Relaxed crystal structures

Sr2MgMoO6 (Fm-3m), no spin, relaxed in r2SCAN:
{"group": "Fm-3m", "cell": {"a": 7.893}, "sites": [["Sr", "8c", 0.25, 0.25, 0.25], ["Mg", "4a", 0, 0, 0], ["Mo", "4b", 0.5, 0.5, 0.5], ["O", "24e", 0.258, 0, 0]]}

Ba3SrCa2Mo2O12 (P-4m2), relaxed in r2SCAN:
{"group": "P-4m2", "cell": {"a": 5.908, "c": 8.352}, "sites": [["Ba", "1a", 0, 0, 0], ["Ba", "1b", 0.5, 0.5, 0], ["Ba", "1c", 0.5, 0.5, 0.5], ["Sr", "1d", 0, 0, 0.5], ["Ca", "2g", 0, 0.5, 0.2493], ["Mo", "2g", 0, 0.5, 0.7463], ["O", "2g", 0, 0.5, 0.5182], ["O", "2g", 0, 0.5, 0.9772], ["O", "8l", 0.2282, 0.2693, 0.7463]]}

Ba3MoO6 (P21/c), relaxed in r2SCAN:
{"group": "P2_1/c", "cell": {"a": 6.142, "b": 6.289, "c": 10.618, "beta": 124.53}, "sites": [["Ba", "2a", 0, 0, 0], ["Ba", "4e", 0.2594, 0.0397, 0.748], ["Mo", "2d", 0.5, 0, 0.5], ["O", "4e", 0.2007, 0.0379, 0.2911], ["O", "4e", 0.2906, 0.6755, 0.0418], ["O", "4e", 0.3895, 0.2511, 0.0583]]}
